Relaxed structures from a DFT study of the reaction Si2H6(g) → SiH3* + SiH3* (dissociative adsorption) at the two atoms of one dimer (bare Si and bare Si) on otherwise H-covered Si(001)-2×1

They can include metastable forms and reference structures, such as a clean host or a free molecule. Learned potentials proposed many of the starting structures, and made any amorphous part.

A slab (H52Si114), relaxed in r2SCAN+rVV10 with the first 64 atoms held:
166
Lattice="15.3748 0 0 0 15.3748 0 0 0 27.5" pbc="T T F"
H 1.922 0.789 6
H 5.766 0.789 6
H 9.609 0.789 6
H 13.453 0.789 6
H 1.922 3.055 6
H 5.766 3.055 6
H 9.609 3.055 6
H 13.453 3.055 6
H 1.922 4.633 6
H 5.766 4.633 6
H 9.609 4.633 6
H 13.453 4.633 6
H 1.922 6.899 6
H 5.766 6.899 6
H 9.609 6.899 6
H 13.453 6.899 6
H 1.922 8.476 6
H 5.766 8.476 6
H 9.609 8.476 6
H 13.453 8.476 6
H 1.922 10.742 6
H 5.766 10.742 6
H 9.609 10.742 6
H 13.453 10.742 6
H 1.922 12.32 6
H 5.766 12.32 6
H 9.609 12.32 6
H 13.453 12.32 6
H 1.922 14.586 6
H 5.766 14.586 6
H 9.609 14.586 6
H 13.453 14.586 6
Si 1.922 1.922 6.968
Si 5.766 1.922 6.968
Si 9.609 1.922 6.968
Si 13.453 1.922 6.968
Si 1.922 5.766 6.968
Si 5.766 5.766 6.968
Si 9.609 5.766 6.968
Si 13.453 5.766 6.968
Si 1.922 9.609 6.968
Si 5.766 9.609 6.968
Si 9.609 9.609 6.968
Si 13.453 9.609 6.968
Si 1.922 13.453 6.968
Si 5.766 13.453 6.968
Si 9.609 13.453 6.968
Si 13.453 13.453 6.968
Si 0 1.922 8.327
Si 3.844 1.922 8.327
Si 7.687 1.922 8.327
Si 11.531 1.922 8.327
Si 0 5.766 8.327
Si 3.844 5.766 8.327
Si 7.687 5.766 8.327
Si 11.531 5.766 8.327
Si 0 9.609 8.327
Si 3.844 9.609 8.327
Si 7.687 9.609 8.327
Si 11.531 9.609 8.327
Si 0 13.453 8.327
Si 3.844 13.453 8.327
Si 7.687 13.453 8.327
Si 11.531 13.453 8.327
Si 3.878 0 9.685
Si 7.656 0 9.684
Si 11.566 0 9.683
Si 15.344 0 9.682
Si 3.873 3.843 9.683
Si 7.652 3.842 9.68
Si 11.568 3.842 9.682
Si 15.336 3.845 9.688
Si 3.875 7.688 9.683
Si 7.662 7.688 9.685
Si 11.57 7.688 9.684
Si 15.339 7.688 9.685
Si 3.874 11.531 9.685
Si 7.652 11.532 9.681
Si 11.565 11.531 9.684
Si 15.336 11.529 9.688
Si 9.609 3.834 10.945
Si 1.923 0 10.958
Si 9.611 0.002 10.957
Si 1.919 3.844 10.959
Si 1.921 7.688 10.959
Si 9.616 7.69 10.96
Si 1.919 11.53 10.959
Si 9.606 11.536 10.951
Si 5.768 0 11.127
Si 13.456 0.001 11.123
Si 5.764 3.839 11.121
Si 13.448 3.853 11.137
Si 5.769 7.689 11.118
Si 13.455 7.688 11.134
Si 5.765 11.533 11.124
Si 13.447 11.52 11.137
Si 1.922 1.922 12.274
Si 9.614 1.923 12.274
Si 1.918 5.766 12.276
Si 9.655 5.755 12.257
Si 1.919 9.608 12.277
Si 9.646 9.617 12.275
Si 1.923 13.452 12.274
Si 9.614 13.455 12.268
Si 5.769 1.923 12.531
Si 13.454 1.923 12.525
Si 5.757 5.767 12.513
Si 13.432 5.774 12.548
Si 5.761 9.608 12.523
Si 5.768 13.452 12.53
Si 13.456 13.454 12.522
Si 13.431 9.599 12.55
Si 7.805 5.722 13.717
Si 0.109 1.923 13.767
Si 3.736 1.922 13.767
Si 7.802 1.924 13.77
Si 11.426 1.929 13.768
Si 0.104 5.768 13.769
Si 3.734 5.764 13.768
Si 11.407 5.842 13.81
Si 11.406 9.53 13.819
Si 0.104 9.605 13.77
Si 3.735 9.609 13.771
Si 7.8 9.641 13.752
Si 0.109 13.452 13.767
Si 3.736 13.453 13.768
Si 7.804 13.455 13.763
Si 11.427 13.451 13.759
Si 8.703 7.674 14.658
Si 0.718 0 14.986
Si 3.126 0 14.987
Si 8.415 0 14.986
Si 10.823 0 14.981
Si 0.716 3.846 14.986
Si 3.125 3.843 14.987
Si 8.439 3.844 14.984
Si 10.846 3.868 14.976
Si 0.719 7.686 14.992
Si 3.127 7.686 14.987
Si 0.716 11.529 14.986
Si 3.125 11.532 14.987
Si 8.445 11.544 14.987
Si 10.854 11.516 14.972
Si 10.983 7.681 15.282
H 7.735 7.385 16.196
H 0.184 -0.001 16.381
H 3.662 0 16.381
H 0.186 3.842 16.382
H 3.664 3.847 16.38
H 11.354 3.843 16.381
H 7.878 3.885 16.369
H 0.192 7.686 16.389
H 3.67 7.683 16.38
H 0.186 11.533 16.383
H 3.662 11.532 16.382
H 7.889 11.541 16.375
H 11.374 11.561 16.372
H 7.879 15.37 16.38
H 11.356 15.371 16.376
H 6.294 9.21 16.819
Si 7.232 8.219 17.395
H 9.844 10.014 17.697
H 6.483 7.201 18.174
Si 9.072 9.083 18.546
H 9.912 7.953 19.005
H 8.521 9.807 19.722

A slab (H52Si114), relaxed in r2SCAN+rVV10 with the first 64 atoms held:
166
Lattice="15.3748 0 0 0 15.3748 0 0 0 27.5" pbc="T T F"
H 1.922 0.789 6
H 5.766 0.789 6
H 9.609 0.789 6
H 13.453 0.789 6
H 1.922 3.055 6
H 5.766 3.055 6
H 9.609 3.055 6
H 13.453 3.055 6
H 1.922 4.633 6
H 5.766 4.633 6
H 9.609 4.633 6
H 13.453 4.633 6
H 1.922 6.899 6
H 5.766 6.899 6
H 9.609 6.899 6
H 13.453 6.899 6
H 1.922 8.476 6
H 5.766 8.476 6
H 9.609 8.476 6
H 13.453 8.476 6
H 1.922 10.742 6
H 5.766 10.742 6
H 9.609 10.742 6
H 13.453 10.742 6
H 1.922 12.32 6
H 5.766 12.32 6
H 9.609 12.32 6
H 13.453 12.32 6
H 1.922 14.586 6
H 5.766 14.586 6
H 9.609 14.586 6
H 13.453 14.586 6
Si 1.922 1.922 6.968
Si 5.766 1.922 6.968
Si 9.609 1.922 6.968
Si 13.453 1.922 6.968
Si 1.922 5.766 6.968
Si 5.766 5.766 6.968
Si 9.609 5.766 6.968
Si 13.453 5.766 6.968
Si 1.922 9.609 6.968
Si 5.766 9.609 6.968
Si 9.609 9.609 6.968
Si 13.453 9.609 6.968
Si 1.922 13.453 6.968
Si 5.766 13.453 6.968
Si 9.609 13.453 6.968
Si 13.453 13.453 6.968
Si 0 1.922 8.327
Si 3.844 1.922 8.327
Si 7.687 1.922 8.327
Si 11.531 1.922 8.327
Si 0 5.766 8.327
Si 3.844 5.766 8.327
Si 7.687 5.766 8.327
Si 11.531 5.766 8.327
Si 0 9.609 8.327
Si 3.844 9.609 8.327
Si 7.687 9.609 8.327
Si 11.531 9.609 8.327
Si 0 13.453 8.327
Si 3.844 13.453 8.327
Si 7.687 13.453 8.327
Si 11.531 13.453 8.327
Si 3.879 0 9.685
Si 7.656 0 9.685
Si 11.564 -0.001 9.683
Si 15.342 -0.001 9.682
Si 3.875 3.844 9.686
Si 7.65 3.843 9.682
Si 11.561 3.844 9.684
Si 15.336 3.845 9.686
Si 3.876 7.686 9.685
Si 7.66 7.687 9.685
Si 11.569 7.686 9.683
Si 15.342 7.687 9.685
Si 3.876 11.531 9.685
Si 7.653 11.533 9.681
Si 11.568 11.533 9.68
Si 15.339 11.53 9.687
Si 9.611 11.545 10.943
Si 9.61 0.003 10.96
Si 1.918 3.843 10.958
Si 9.602 3.842 10.954
Si 1.923 7.684 10.96
Si 9.616 7.688 10.959
Si 1.922 11.528 10.959
Si 1.922 15.371 10.956
Si 5.768 0 11.13
Si 5.765 3.844 11.13
Si 13.446 3.85 11.131
Si 5.769 7.684 11.124
Si 13.456 7.688 11.128
Si 5.766 11.532 11.126
Si 13.45 11.524 11.131
Si 13.454 15.372 11.12
Si 1.918 1.918 12.27
Si 9.612 1.925 12.274
Si 1.918 5.763 12.279
Si 9.64 5.764 12.276
Si 1.922 9.606 12.277
Si 9.657 9.624 12.253
Si 1.923 13.45 12.274
Si 9.615 13.455 12.272
Si 5.768 1.923 12.534
Si 13.449 1.919 12.518
Si 5.762 5.769 12.535
Si 13.429 5.773 12.536
Si 5.766 9.603 12.524
Si 13.436 9.604 12.537
Si 5.77 13.451 12.532
Si 13.454 13.452 12.522
Si 7.82 9.644 13.727
Si 0.102 1.915 13.758
Si 3.729 1.917 13.764
Si 7.803 1.925 13.772
Si 11.426 1.928 13.765
Si 7.802 5.744 13.77
Si 0.094 5.765 13.759
Si 3.73 5.757 13.781
Si 11.411 5.845 13.805
Si 11.415 9.535 13.799
Si 0.101 9.607 13.762
Si 3.737 9.606 13.774
Si 0.109 13.449 13.766
Si 11.428 13.448 13.766
Si 3.736 13.45 13.769
Si 7.805 13.452 13.77
Si 8.736 7.703 14.674
Si 8.416 0.001 14.989
Si 10.824 0.001 14.982
Si 0.694 3.84 14.976
Si 3.098 3.829 14.985
Si 8.45 3.838 14.993
Si 10.857 3.869 14.973
Si 0.698 7.684 14.982
Si 3.102 7.684 14.982
Si 0.715 11.526 14.986
Si 3.124 11.529 14.989
Si 8.447 11.534 14.982
Si 10.853 11.507 14.972
Si 0.714 15.372 14.984
Si 3.122 15.372 14.987
Si 11.024 7.693 15.274
H 5.986 8.982 16.287
H 0.179 -0.001 16.378
H 3.657 0.002 16.381
H 7.881 -0.001 16.383
H 11.357 0.002 16.377
H 0.163 3.834 16.371
H 3.605 3.804 16.389
H 11.368 3.842 16.377
H 7.912 3.85 16.386
H 0.174 7.684 16.38
H 3.615 7.688 16.388
H 8.055 7.722 16.388
H 0.183 11.528 16.381
H 3.661 11.527 16.384
H 7.889 11.496 16.368
H 11.363 11.531 16.376
H 5.517 5.378 16.541
Si 6.802 8.139 17.189
Si 5.83 6.105 17.793
H 7.359 8.947 18.301
H 6.812 5.339 18.597
H 4.596 6.335 18.582

A slab (H52Si114), relaxed in r2SCAN+rVV10 with the first 64 atoms held:
166
Lattice="15.3748 0 0 0 15.3748 0 0 0 27.5" pbc="T T F"
H 1.922 0.789 6
H 5.766 0.789 6
H 9.609 0.789 6
H 13.453 0.789 6
H 1.922 3.055 6
H 5.766 3.055 6
H 9.609 3.055 6
H 13.453 3.055 6
H 1.922 4.633 6
H 5.766 4.633 6
H 9.609 4.633 6
H 13.453 4.633 6
H 1.922 6.899 6
H 5.766 6.899 6
H 9.609 6.899 6
H 13.453 6.899 6
H 1.922 8.476 6
H 5.766 8.476 6
H 9.609 8.476 6
H 13.453 8.476 6
H 1.922 10.742 6
H 5.766 10.742 6
H 9.609 10.742 6
H 13.453 10.742 6
H 1.922 12.32 6
H 5.766 12.32 6
H 9.609 12.32 6
H 13.453 12.32 6
H 1.922 14.586 6
H 5.766 14.586 6
H 9.609 14.586 6
H 13.453 14.586 6
Si 1.922 1.922 6.968
Si 5.766 1.922 6.968
Si 9.609 1.922 6.968
Si 13.453 1.922 6.968
Si 1.922 5.766 6.968
Si 5.766 5.766 6.968
Si 9.609 5.766 6.968
Si 13.453 5.766 6.968
Si 1.922 9.609 6.968
Si 5.766 9.609 6.968
Si 9.609 9.609 6.968
Si 13.453 9.609 6.968
Si 1.922 13.453 6.968
Si 5.766 13.453 6.968
Si 9.609 13.453 6.968
Si 13.453 13.453 6.968
Si 0 1.922 8.327
Si 3.844 1.922 8.327
Si 7.687 1.922 8.327
Si 11.531 1.922 8.327
Si 0 5.766 8.327
Si 3.844 5.766 8.327
Si 7.687 5.766 8.327
Si 11.531 5.766 8.327
Si 0 9.609 8.327
Si 3.844 9.609 8.327
Si 7.687 9.609 8.327
Si 11.531 9.609 8.327
Si 0 13.453 8.327
Si 3.844 13.453 8.327
Si 7.687 13.453 8.327
Si 11.531 13.453 8.327
Si 3.878 0 9.686
Si 7.657 0 9.685
Si 11.565 0 9.684
Si 15.343 0 9.683
Si 3.874 3.843 9.684
Si 7.652 3.842 9.68
Si 11.566 3.843 9.683
Si 15.336 3.845 9.687
Si 3.875 7.687 9.683
Si 7.662 7.687 9.684
Si 11.57 7.687 9.684
Si 15.34 7.688 9.685
Si 3.874 11.531 9.684
Si 7.653 11.533 9.681
Si 11.567 11.532 9.683
Si 15.337 11.529 9.687
Si 9.606 3.836 10.949
Si 9.608 11.539 10.948
Si 1.923 0 10.958
Si 9.611 0 10.961
Si 1.919 3.844 10.958
Si 1.921 7.687 10.958
Si 9.616 7.688 10.959
Si 1.919 11.53 10.958
Si 5.769 0 11.128
Si 13.455 -0.001 11.125
Si 5.765 3.84 11.123
Si 13.448 3.852 11.135
Si 5.769 7.687 11.118
Si 13.456 7.687 11.132
Si 5.765 11.534 11.123
Si 13.448 11.522 11.136
Si 1.922 1.922 12.274
Si 9.614 1.923 12.275
Si 1.918 5.765 12.274
Si 9.648 5.757 12.265
Si 1.919 9.608 12.276
Si 9.649 9.619 12.265
Si 1.922 13.452 12.274
Si 9.615 13.452 12.274
Si 5.769 1.923 12.531
Si 13.453 1.922 12.525
Si 5.761 5.768 12.519
Si 13.433 5.773 12.544
Si 5.762 9.607 12.519
Si 13.433 9.601 12.545
Si 5.769 13.452 12.53
Si 13.453 13.452 12.525
Si 7.804 5.73 13.74
Si 7.805 9.644 13.738
Si 0.109 1.922 13.767
Si 3.736 1.921 13.767
Si 7.803 1.924 13.771
Si 11.426 1.928 13.769
Si 0.103 5.768 13.767
Si 3.734 5.763 13.765
Si 11.41 5.841 13.806
Si 11.409 9.531 13.809
Si 0.103 9.606 13.768
Si 3.736 9.61 13.768
Si 11.426 13.445 13.769
Si 0.109 13.452 13.767
Si 3.736 13.453 13.767
Si 7.802 13.452 13.768
Si 8.706 7.687 14.668
Si 0.718 0 14.986
Si 3.126 -0.001 14.987
Si 8.414 0 14.988
Si 10.822 -0.001 14.983
Si 0.715 3.846 14.985
Si 3.124 3.842 14.986
Si 8.441 3.84 14.99
Si 10.849 3.868 14.977
Si 0.717 7.687 14.989
Si 3.124 7.686 14.98
Si 0.716 11.528 14.986
Si 3.125 11.532 14.987
Si 8.439 11.536 14.987
Si 10.847 11.505 14.978
Si 10.996 7.684 15.272
H 7.674 7.66 16.177
H 0.185 0 16.381
H 3.662 -0.001 16.381
H 11.353 0 16.379
H 0.186 3.843 16.381
H 3.661 3.844 16.38
H 11.359 3.844 16.381
H 7.885 3.87 16.377
H 0.194 7.686 16.387
H 3.665 7.683 16.374
H 0.186 11.531 16.382
H 3.662 11.531 16.381
H 7.878 11.512 16.373
H 11.355 11.531 16.383
H 7.878 15.373 16.382
Si 8.071 7.899 17.653
H 8.913 9.114 17.673
H 8.828 6.693 18.052
H 5.294 9.322 18.091
H 5.199 6.941 18.584
Si 6.001 8.18 18.719
H 6.246 8.467 20.155
